Relaxed surfaces of In2W3O12 (P213)

Miller indices refer to the conventional cell with roughly a = 11.0 Å. A slab's termination, or an adsorbate's site, needn't be the most stable one. Unless it was free, the lattice is the bulk crystal's, which may come from another functional.

A (210) slab (40 In, 240 O and 60 W atoms), relaxed in PBEsol with the first 132 atoms held:
340
Lattice="11.0707 0 0 0 24.7549 0 0 0 42.6033" pbc="T T F"
O 4.913 16.381 16.53
O 8.251 12.168 16.552
O 7.876 3.291 16.727
O 3.718 9.51 16.716
O 8.356 6.149 16.893
O 5.715 7.407 16.903
In 4.288 11.576 16.909
O 7.472 15.047 16.931
O 8.156 19.942 16.909
O 10.556 4.274 17.133
O 4.989 13.556 17.14
In 1.248 5.509 17.152
O 5.356 19.267 17.162
In 1.818 24.719 17.164
O 6.082 0.915 17.272
O 2.915 6.8 17.291
W 5.772 15.117 17.435
W 8.837 4.556 17.507
W 7.769 10.72 17.458
W 4.179 8.01 17.561
O 10.919 20.884 17.624
O 6.05 10.85 17.909
W 6.891 19.432 18.039
O 1.193 1.656 18.308
O 3.599 24.608 18.339
O 9.878 13.94 18.355
O 3.057 17.805 18.388
O 0.152 6.807 18.473
O 0.622 23.548 18.487
W 5.299 0.214 18.697
O 3.195 11.694 18.714
O 7.353 17.856 18.732
O 1.818 4.423 18.921
O 8.731 10.585 18.939
W 10.834 22.066 18.955
O 5.687 15.473 19.179
O 6.157 23.486 19.166
O 8.593 4.475 19.265
O 4.342 8.339 19.297
O 6.729 20.623 19.344
O 9.134 22.426 19.313
W 1.356 2.847 19.613
O 0.514 11.429 19.744
O 5.384 1.396 20.029
W 9.715 14.269 20.091
W 3.302 17.723 20.145
W 0.237 7.163 20.218
W 2.234 11.559 20.195
O 8.45 15.48 20.361
O 0.546 21.365 20.38
O 10.891 3.013 20.491
O 10.524 8.724 20.512
In 6.783 16.77 20.5
O 5.021 18.006 20.52
In 7.353 22.316 20.489
O 2.62 2.337 20.744
O 1.936 7.233 20.721
In 9.823 10.704 20.744
O 0.179 14.872 20.75
O 2.82 16.13 20.759
O 9.253 12.77 20.936
O 2.34 18.989 20.925
O 10.449 5.899 21.123
O 2.715 10.112 21.1
O 2.478 13.014 21.184
In 9.253 4.138 21.265
In 3.717 8.24 21.338
O 8.013 24.118 21.419
O 8.251 2.266 21.503
O 4.913 6.479 21.481
O 7.876 18.143 21.678
O 3.718 24.363 21.667
O 8.356 21.002 21.844
In 4.288 1.674 21.86
O 7.472 5.145 21.882
O 8.156 10.04 21.86
O 5.715 22.26 21.854
O 4.989 3.654 22.091
O 5.356 9.365 22.113
In 1.818 14.817 22.115
O 10.556 19.127 22.084
In 1.248 20.362 22.103
O 6.082 15.768 22.223
O 2.915 21.653 22.242
W 7.769 0.818 22.409
W 5.772 5.215 22.386
W 8.837 19.409 22.458
W 4.179 22.863 22.512
O 10.919 10.982 22.575
O 6.05 0.948 22.86
W 6.891 9.53 22.99
O 9.878 4.038 23.306
O 3.057 7.903 23.339
O 3.599 14.706 23.29
O 1.193 16.509 23.259
O 0.622 13.646 23.438
O 0.152 21.66 23.424
W 5.299 15.067 23.648
O 3.195 1.792 23.665
O 7.353 7.954 23.683
O 8.731 0.683 23.89
W 10.834 12.164 23.906
O 1.818 19.276 23.872
O 5.687 5.571 24.13
O 6.157 13.584 24.116
O 8.593 19.328 24.216
O 4.342 23.192 24.248
O 6.729 10.721 24.295
O 9.134 12.525 24.264
W 1.356 17.7 24.564
O 0.514 1.527 24.695
W 9.715 4.367 25.042
O 5.384 16.249 24.98
W 2.234 1.657 25.146
W 3.302 7.821 25.096
W 0.237 22.016 25.169
O 8.45 5.578 25.312
O 0.546 11.463 25.331
In 7.353 12.414 25.44
O 10.891 17.866 25.442
In 6.783 6.868 25.451
O 5.021 8.104 25.471
O 10.524 23.577 25.463
In 9.823 0.802 25.695
O 0.179 4.97 25.701
O 2.82 6.228 25.71
O 2.62 17.19 25.695
O 1.936 22.085 25.672
O 9.253 2.868 25.887
O 2.34 9.087 25.876
O 2.715 0.21 26.051
O 10.449 20.752 26.074
O 4.413 19.219 7.697
O 1.41 22.821 8.217
O 0.088 2.09 8.392
O 10.263 9.225 8.464
O 2.779 12.883 8.614
O 3.307 6.928 8.832
O 6.726 18.358 9.285
W 5.046 19.163 9.285
O 0.666 6.405 9.771
W 1.27 23.293 9.858
O 1.417 0.307 9.994
W 9.62 9.246 10.042
O 8.153 10.374 10.037
W 0.375 2.191 10.071
O 5.061 20.786 10.069
W 3.363 12.71 10.207
O 5.213 12.661 10.151
W 2.376 6.712 10.254
O 4.038 18.119 10.324
O 2.089 2.755 10.433
O 10.652 22.91 10.43
O 10.596 3.761 10.499
O 9.188 7.56 10.514
In 10.089 5.672 10.842
In 6.871 11.708 10.759
O 2.715 11.195 10.865
O 2.506 22.437 10.87
O 10.26 1.166 11.055
O 10.885 9.863 11.146
In 7.357 17.739 11.098
O 3.062 5.354 11.221
O 2.457 8.218 11.244
O 2.707 14.066 11.203
O 4.871 1.641 11.413
In 3.657 3.395 11.518
In 9.372 24.155 11.458
O 8.071 13.224 11.556
O 7.473 0.355 11.661
O 8.427 16.092 11.695
O 8.319 19.426 11.722
O 8.177 22.367 11.667
In 4.142 21.641 11.812
O 8.288 5.083 11.862
O 10.715 14.304 11.89
O 5.074 23.553 11.989
O 5.503 4.296 12.145
In 1.684 9.876 12.177
O 2.686 16.834 12.177
W 5.802 0.386 12.268
W 9.004 14.523 12.343
O 5.731 17.524 12.281
O 3.409 19.689 12.299
O 6.092 10.751 12.382
In 1.478 15.241 12.388
W 3.981 18.028 12.51
W 7.753 20.917 12.576
O 10.984 6.215 12.698
O 6.001 20.886 12.801
W 7.029 4.58 13.007
O 1.112 11.618 13.344
O 3.519 9.856 13.412
O 3.02 2.935 13.474
O 0.146 16.543 13.506
O 9.884 23.917 13.502
O 0.669 8.81 13.73
O 7.511 3.065 13.81
W 5.218 10.105 13.801
O 3.211 21.945 13.759
O 5.796 0.718 14.024
W 10.843 7.32 14.079
O 8.794 14.39 14.088
O 1.895 14.264 14.178
O 8.532 20.925 14.162
O 6.809 5.816 14.27
O 6.005 8.603 14.305
O 4.038 17.97 14.293
O 9.126 7.684 14.368
W 1.316 12.669 14.747
O 0.527 21.31 14.736
O 5.361 11.333 15.085
W 3.318 2.865 15.222
W 0.127 17.083 15.219
W 2.249 21.525 15.176
W 9.75 24.254 15.236
O 10.373 18.651 15.337
O 8.431 0.641 15.516
In 6.784 1.935 15.51
O 5.044 3.168 15.547
O 0.497 6.54 15.492
In 7.346 7.442 15.527
O 10.833 12.897 15.576
O 0.201 0.199 15.821
O 2.887 1.263 15.84
In 9.835 20.668 15.799
O 2.521 12.045 15.872
O 1.767 17.209 15.858
O 2.358 4.125 16.014
O 2.828 20.047 15.981
O 9.414 22.76 16.144
O 10.3 15.865 16.155
In 9.227 14.048 16.314
O 2.395 22.889 16.302
In 3.686 18.147 16.362
O 7.991 9.269 16.463
O 2.455 3.108 26.141
In 9.221 18.986 26.241
O 7.93 14.244 26.302
In 3.691 23.085 26.289
O 4.765 21.267 26.448
O 3.878 14.372 26.459
O 7.894 8.253 26.589
O 8.363 17.085 26.622
O 8.056 0.333 26.732
O 7.303 19.924 26.745
O 8.422 11.114 26.763
O 5.736 12.179 26.782
In 4.3 16.464 26.804
O 5.298 24.235 27.027
In 1.811 4.935 27.076
O 6.033 5.837 27.112
O 10.58 9.209 27.056
In 1.248 10.443 27.093
O 2.896 11.736 27.088
O 4.837 18.482 27.266
W 8.853 9.512 27.382
W 4.214 12.878 27.367
W 7.785 15.608 27.427
W 5.663 20.049 27.384
O 10.896 1.044 27.518
O 6.062 15.822 27.867
W 6.851 24.463 27.856
O 3.59 4.693 28.235
O 0.47 3.775 28.298
O 1.274 6.561 28.334
O 9.573 19.162 28.31
O 2.997 16.207 28.441
O 7.43 22.869 28.425
W 5.308 5.058 28.525
O 3.259 22.743 28.515
O 0.261 11.659 28.579
W 10.753 2.273 28.802
O 1.976 9.312 28.793
O 8.747 15.187 28.844
O 6.204 3.568 28.873
O 8.556 9.443 29.129
O 4.349 13.216 29.101
O 5.682 20.589 29.098
O 9.054 2.521 29.191
O 6.648 0.76 29.259
W 1.494 7.798 29.596
O 0.466 16.246 29.803
O 5.449 6.162 29.905
W 2.217 16.215 30.028
W 9.516 19.105 30.093
O 0.556 1.627 30.221
In 7.014 21.892 30.215
W 0.267 11.992 30.335
O 8.944 17.444 30.304
O 0.196 19.609 30.322
W 3.468 22.61 30.26
In 7.219 2.501 30.427
O 8.221 20.298 30.426
O 11.038 8.081 30.459
O 10.61 13.579 30.614
O 2.752 7.294 30.741
O 5.179 22.829 30.713
In 9.677 15.491 30.792
O 1.937 12.023 30.942
O 2.642 14.765 30.936
O 2.784 17.706 30.881
O 2.892 21.04 30.908
O 2.536 23.909 31.047
In 9.192 8.982 31.086
In 3.837 12.977 31.145
O 10.407 10.737 31.19
O 7.993 4.159 31.359
O 8.597 7.023 31.382
O 8.243 23.066 31.4
O 5.349 2.514 31.457
O 4.725 11.211 31.548
In 1.821 19.393 31.506
O 8.25 1.182 31.739
O 8.041 14.695 31.733
In 1.336 0.669 31.844
In 4.553 6.706 31.762
O 3.652 4.817 32.089
O 5.061 8.617 32.105
O 7.625 9.623 32.171
O 5.116 14.222 32.174
W 7.912 5.666 32.349
O 9.574 19.013 32.28
W 8.898 24.423 32.396
W 5.91 10.187 32.532
O 10.596 16.346 32.534
O 10.749 24.471 32.453
O 2.617 2.004 32.566
W 4.085 3.131 32.561
O 6.952 12.071 32.609
W 6.805 13.839 32.746
O 6.202 5.973 32.832
W 10.581 17.97 33.318
O 1.19 18.775 33.319
O 8.842 5.449 33.771
O 8.315 24.249 33.989
O 4.728 3.152 34.139
O 5.623 10.288 34.211
O 6.946 14.311 34.387
O 9.948 17.914 34.906

A (110) slab (16 In, 96 O and 24 W atoms), relaxed in PBEsol with the first 97 atoms held:
136
Lattice="11.0707 0 0 0 15.6564 0 0 0 34.2523" pbc="T T F"
O 6.082 15.25 11.653
In 9.823 9.978 11.851
In 1.818 14.313 11.851
O 1.818 3.443 12.107
O 10.524 8.026 12.257
O 1.193 0.625 12.401
O 8.593 3.601 12.417
O 2.715 9.529 12.376
W 0.237 6.452 12.471
O 1.936 6.678 12.927
O 3.599 14.58 13.001
O 8.156 9.701 13.119
In 3.717 7.828 13.194
W 5.299 15.036 13.227
W 1.356 2.167 13.263
O 10.919 10.821 13.5
O 0.622 13.621 13.476
O 5.356 9.141 13.573
O 10.449 5.539 13.73
O 4.913 6.203 13.886
O 10.891 2.602 14.043
O 5.384 0.922 14.116
O 6.157 13.777 14.139
In 9.253 3.914 14.422
W 6.891 9.575 14.353
W 10.834 12.363 14.389
O 2.62 2.041 14.496
O 9.134 12.819 14.614
O 7.472 5.065 14.689
W 5.772 5.29 15.144
O 8.251 2.213 15.239
O 3.057 8.141 15.198
O 6.729 11.117 15.214
O 4.989 3.716 15.358
O 7.353 8.299 15.508
In 4.288 1.765 15.765
In 7.353 13.085 15.765
O 0.546 12.149 15.963
O 8.013 15.09 16.078
O 3.718 15.4 16.236
O 9.878 4.465 16.39
W 7.769 1.126 16.556
O 5.687 6.179 16.686
O 6.05 1.392 16.943
W 3.302 8.62 16.891
O 5.715 13.464 17.077
O 5.021 9.006 17.157
O 2.34 10.067 17.231
O 3.195 2.448 17.44
In 6.783 7.828 17.529
O 8.356 12.268 17.466
W 4.179 14.244 17.512
O 2.915 13.011 17.638
O 8.45 6.56 17.806
W 9.715 5.326 17.932
In 1.248 11.742 17.914
O 8.731 1.467 18.004
O 2.82 7.303 17.978
O 7.876 9.503 18.212
O 10.556 10.564 18.286
O 0.179 6.106 18.367
O 0.514 2.522 18.501
W 8.837 10.951 18.553
O 0.152 13.391 18.757
W 2.234 2.788 18.888
O 4.342 15.106 19.054
O 9.253 4.171 19.208
O 2.478 4.481 19.366
O 6.082 7.422 19.481
In 9.823 2.15 19.679
In 1.818 6.485 19.679
O 1.818 11.271 19.935
O 10.524 0.198 20.085
O 2.715 1.701 20.204
O 1.193 8.453 20.23
O 8.593 11.429 20.246
W 0.237 14.281 20.3
O 3.599 6.752 20.829
O 1.936 14.506 20.755
O 8.156 1.873 20.947
In 3.717 0 21.022
W 5.299 7.208 21.055
W 1.356 9.995 21.091
O 10.919 2.993 21.328
O 0.622 5.793 21.304
O 5.356 1.312 21.401
O 10.449 13.368 21.558
O 4.913 14.031 21.714
O 5.384 8.75 21.944
O 10.891 10.43 21.871
O 6.157 5.949 21.968
W 6.891 1.747 22.181
W 10.834 4.535 22.217
O 2.62 9.869 22.325
In 9.253 11.742 22.25
O 9.134 4.99 22.443
O 7.472 12.893 22.517
O 2.663 0.343 7.469
O 10.154 12.55 8.497
O 5.147 0.635 8.864
W 3.32 0.781 8.984
O 2.722 2.455 9.398
O 3.077 10.218 9.624
O 8.224 14.318 9.652
In 6.85 0.114 9.829
O 8.354 4.687 9.814
W 9.613 13.157 9.998
O 7.703 1.916 10.131
In 1.24 3.765 10.123
O 2.743 15.267 10.189
O 10.487 2.798 10.266
O 0.421 10.169 10.613
W 8.781 3.266 10.673
O 10.99 13.981 10.766
O 0.257 5.569 10.911
W 2.143 10.577 11.014
O 9.076 11.744 11.018
O 2.345 12.32 11.409
W 5.755 13.106 23.024
O 6.834 3.285 23.136
O 7.326 0.453 23.224
O 4.888 11.534 23.228
In 7.385 5.298 23.525
O 8.598 10.273 23.481
In 4.411 9.584 23.605
O 0.533 4.301 23.734
O 8.075 7.312 23.844
O 3.728 7.842 24.397
W 7.893 8.963 24.538
O 5.646 13.926 24.517
O 6.144 9.316 24.808
O 5.925 5.715 24.912
W 4.526 6.669 25.59
O 3.305 5.549 26.112
O 8.666 9.005 26.06
O 5.026 7.504 27.032

A (320) slab (32 In, 192 O and 48 W atoms), relaxed in PBEsol with the first 182 atoms held:
272
Lattice="11.0707 0 0 0 39.9161 0 0 0 31.5346" pbc="T T F"
O 8.45 12.173 11.606
O 2.34 15.725 11.73
In 4.288 23.224 11.735
O 4.989 25.217 11.719
O 3.718 21.149 11.8
W 5.772 26.802 11.817
O 0.622 35.299 11.816
W 5.299 36.735 11.848
W 2.234 8.262 11.927
O 2.82 12.868 11.92
W 6.891 31.159 11.882
O 0.179 11.618 12.067
O 5.715 19.087 12.246
O 8.356 17.837 12.392
W 7.769 22.443 12.385
O 3.057 29.587 12.429
W 1.356 39.461 12.431
W 0.237 3.903 12.495
O 9.253 9.555 12.512
W 10.834 33.886 12.464
O 6.157 35.322 12.497
O 10.524 5.488 12.594
In 9.823 7.481 12.578
O 7.876 14.98 12.582
O 2.478 9.828 12.728
In 1.248 17.234 12.729
O 2.915 18.532 12.706
W 4.179 19.766 12.825
O 6.05 22.628 12.817
O 7.353 29.682 12.765
O 9.134 34.289 12.774
O 10.556 16.005 12.862
O 9.878 25.749 12.877
O 1.936 4.034 12.986
O 2.715 6.938 13.005
O 6.729 32.503 13.029
O 5.384 38.073 13.023
W 8.837 16.332 13.199
O 10.891 39.735 13.281
In 1.818 11.733 13.428
O 6.082 12.69 13.417
O 10.449 2.76 13.55
In 3.717 5.11 13.473
O 3.195 23.565 13.511
O 5.687 27.372 13.504
O 2.62 39.096 13.615
O 4.913 3.38 13.833
O 8.156 6.961 13.767
In 9.253 1.031 13.91
O 0.152 18.685 13.879
O 8.731 22.492 13.872
O 0.546 33.367 13.965
In 7.353 34.325 13.955
O 5.356 6.323 14.102
W 3.302 29.725 14.183
O 7.472 2.107 14.397
O 10.919 7.984 14.36
O 1.193 13.554 14.354
O 8.251 39.119 14.378
O 4.342 20.308 14.506
O 5.021 30.052 14.52
O 3.599 11.769 14.608
O 1.818 16.375 14.618
O 0.514 23.429 14.566
W 9.715 26.291 14.558
O 8.45 27.525 14.676
In 6.783 28.823 14.654
O 8.013 36.229 14.655
O 4.989 0.653 14.789
O 2.34 31.078 14.801
In 4.288 38.576 14.805
W 5.772 2.238 14.888
O 0.622 10.735 14.886
W 5.299 12.171 14.919
O 3.718 36.502 14.87
W 6.891 6.596 14.952
O 8.593 16.47 14.953
W 2.234 23.615 14.997
O 2.82 28.22 14.991
O 0.179 26.971 15.137
O 5.715 34.439 15.316
O 3.057 5.024 15.5
W 10.834 9.322 15.534
W 1.356 14.898 15.501
O 8.356 33.189 15.462
W 7.769 37.795 15.456
O 6.157 10.758 15.567
W 0.237 19.255 15.565
In 9.823 22.834 15.648
O 9.253 24.908 15.583
O 10.524 20.84 15.664
O 7.876 30.332 15.652
O 7.353 5.118 15.835
O 9.134 9.725 15.845
O 2.478 25.181 15.798
In 1.248 32.586 15.799
O 2.915 33.884 15.777
O 9.878 1.185 15.947
O 10.556 31.358 15.933
W 4.179 35.118 15.895
O 6.05 37.98 15.887
O 6.729 7.939 16.099
O 5.384 13.509 16.093
O 1.936 19.387 16.056
O 2.715 22.291 16.076
W 8.837 31.685 16.27
O 10.891 15.171 16.351
In 3.717 20.462 16.544
In 1.818 27.085 16.498
O 6.082 28.042 16.488
O 5.687 2.808 16.574
O 10.449 18.113 16.62
O 3.195 38.917 16.581
O 2.62 14.532 16.686
O 8.156 22.314 16.838
O 4.913 18.733 16.903
O 0.152 34.038 16.949
O 8.731 37.845 16.942
O 0.546 8.804 17.036
In 7.353 9.761 17.025
In 9.253 16.383 16.98
O 5.356 21.675 17.173
W 3.302 5.161 17.254
O 8.251 14.555 17.448
O 10.919 23.337 17.431
O 1.193 28.907 17.424
O 7.472 17.459 17.467
W 9.715 1.727 17.629
O 5.021 5.488 17.591
O 4.342 35.661 17.576
O 0.514 38.782 17.636
O 8.45 2.962 17.747
In 6.783 4.26 17.724
O 8.013 11.665 17.725
O 3.599 27.121 17.679
O 1.818 31.728 17.689
O 2.34 6.514 17.871
O 3.718 11.938 17.941
In 4.288 14.012 17.875
O 4.989 16.006 17.86
W 5.772 17.591 17.958
W 6.891 21.948 18.023
O 0.622 26.088 17.956
W 5.299 27.523 17.989
O 8.593 31.822 18.024
O 2.82 3.656 18.061
W 2.234 38.967 18.068
O 0.179 2.407 18.208
O 5.715 9.875 18.386
O 8.356 8.626 18.533
W 7.769 13.231 18.526
O 3.057 20.376 18.57
W 10.834 24.675 18.605
O 6.157 26.11 18.638
W 1.356 30.25 18.571
W 0.237 34.607 18.636
O 9.253 0.344 18.653
O 7.876 5.768 18.723
O 10.524 36.193 18.734
In 9.823 38.186 18.719
O 2.915 9.32 18.847
O 2.478 0.617 18.869
In 1.248 8.022 18.87
O 7.353 20.47 18.905
O 9.134 25.077 18.915
O 10.556 6.794 19.003
W 4.179 10.555 18.966
O 6.05 13.416 18.958
O 9.878 16.537 19.018
O 1.936 34.739 19.127
O 2.715 37.643 19.146
O 6.729 23.291 19.17
O 5.384 28.861 19.164
W 8.837 7.121 19.34
O 10.891 30.523 19.421
In 1.818 2.521 19.569
O 6.082 3.478 19.558
O 5.687 18.16 19.645
In 3.717 35.815 19.614
O 10.449 33.465 19.691
O 2.62 29.885 19.756
O 8.156 37.666 19.908
O 2.61 32.84 7.27
O 0.289 28.15 7.532
O 1.236 23.792 7.971
O 0.183 18.898 8.254
O 0.158 32.302 8.546
W 1.876 32.876 8.806
W 0.521 27.952 9.203
O 2.829 14.149 9.434
O 1.607 26.244 9.358
O 1.895 34.63 9.357
W 1.452 24.442 9.533
O 2.167 28.767 9.523
O 8.642 18.564 9.566
O 10.172 26.867 9.725
O 9.935 10.409 9.822
W 10.505 18.99 9.8
O 2.756 31.696 9.844
In 10.128 31.249 9.923
O 10.665 29.374 10.02
O 2.947 23.707 10.283
O 10.614 20.629 10.353
O 6.094 37.257 10.418
O 3.189 8.203 10.5
O 11.007 24.211 10.465
In 3.633 29.76 10.459
In 1.845 36.311 10.538
O 8.2 31.495 10.683
O 4.947 28.006 10.778
O 0.111 3.384 10.863
In 9.347 25.471 10.905
O 0.337 17.937 10.969
In 7.4 18.988 11.045
O 5.372 30.879 10.992
W 3.299 14.345 11.065
O 5.178 14.397 11.085
O 1.242 38.165 11.102
O 8.17 23.767 11.262
O 7.458 26.584 11.288
O 10.963 32.514 11.337
W 9.746 10.922 11.448
O 0.474 8.022 11.479
O 7.906 20.921 11.505
O 3.605 36.224 11.457
O 1.8 1.016 11.681
In 6.854 13.436 11.712
O 10.586 19.279 19.705
O 5.096 0.83 20.032
O 8.703 13.262 19.967
In 9.188 31.66 20.036
O 0.559 24.152 20.097
In 7.27 25.125 20.199
W 9.938 17.788 20.336
W 3.389 20.403 20.346
O 5.164 37.131 20.292
O 4.503 34.116 20.364
O 4.353 11.058 20.596
O 7.468 32.536 20.611
W 5.055 2.443 20.651
In 6.959 19.612 20.788
O 5.139 20.619 20.783
O 7.873 27.034 20.838
O 3.207 2.956 20.904
In 4.441 29.507 20.944
O 8.681 29.895 20.946
O 6.932 35.032 20.876
W 6.851 36.805 20.894
O 8.615 7.301 21.035
O 2.848 18.926 21.002
O 4.913 31.505 21
O 8.264 18.119 21.074
O 2.505 21.777 21.142
O 5.377 25.286 21.219
W 5.814 33.089 21.176
O 3.607 27.631 21.391
O 11.008 17.225 21.578
O 8.285 23.999 21.618
O 8.122 21.092 21.789
In 1.361 23.29 21.797
W 7.81 28.553 21.803
W 4.019 26.01 22.124
O 6.092 29.005 22.122
O 5.784 2.423 22.203
O 2.585 24.863 22.19
W 8.861 22.559 22.514
O 6.946 37.315 22.523
O 10.705 22.598 22.564
O 5.814 33.35 22.86
O 8.566 28.289 23.313
O 4.551 26.274 23.722
O 8.296 22.688 24.12

A (100) slab (8 In, 48 O and 12 W atoms), relaxed in PBEsol with the first 24 atoms held:
68
Lattice="11.0707 0 0 0 11.0707 0 0 0 26.6656" pbc="T T F"
O 8.593 0.179 11.187
O 7.472 2.82 11.758
In 6.783 6.783 11.813
W 5.772 3.302 11.921
In 9.253 1.818 12.383
O 5.687 5.021 12.383
O 2.82 6.729 12.502
W 1.356 10.834 12.799
O 8.45 6.082 12.905
O 10.891 0.622 13.043
O 4.989 2.34 13.185
O 1.193 9.134 13.28
O 9.878 3.599 13.385
O 6.082 7.876 13.48
O 0.179 6.157 13.623
O 2.62 0.546 13.76
W 9.715 5.299 13.867
O 8.251 1.193 14.164
In 1.818 7.353 14.282
O 5.384 10.556 14.283
W 5.299 8.837 14.745
In 4.288 1.248 14.853
O 3.599 8.356 14.907
O 2.478 5.715 15.479
O 6.556 6.923 7.028
O 5.037 4.555 7.779
O 10.384 2.79 7.903
W 5.713 6.199 8.329
O 0.512 0.287 8.459
O 4.281 7.167 8.762
W 0.309 2.011 9.047
O 1.961 2.766 8.971
In 3.676 3.771 9.037
O 7.434 9.866 8.97
In 0.976 9.718 9.56
O 10.144 9.122 9.739
O 6.76 6.028 9.802
O 2.105 8.151 10.084
O 3.149 5.299 10.28
W 8.503 9.704 10.301
O 4.947 2.893 10.382
O 10.6 2.162 10.65
W 3.328 7.016 10.811
O 1.786 10.934 11.06
O 4.911 7.707 11.172
O 7.916 8.446 11.414
O 3.154 2.911 15.252
O 6.16 2.171 15.494
O 9.285 5.398 15.606
W 7.743 1.48 15.855
O 0.471 7.697 16.016
O 6.124 8.429 16.284
W 2.568 4.168 16.365
O 7.922 10.835 16.385
O 8.966 2.616 16.582
O 4.311 0.493 16.863
O 0.927 3.587 16.927
In 10.095 4.182 17.105
W 10.761 7.546 17.619
In 7.395 9.307 17.628
O 3.637 4.331 17.696
O 9.11 8.301 17.695
O 6.789 1.632 17.903
O 10.559 5.822 18.207
W 5.358 0.664 18.336
O 0.687 8.325 18.763
O 6.034 10.09 18.886
O 4.514 1.388 19.638
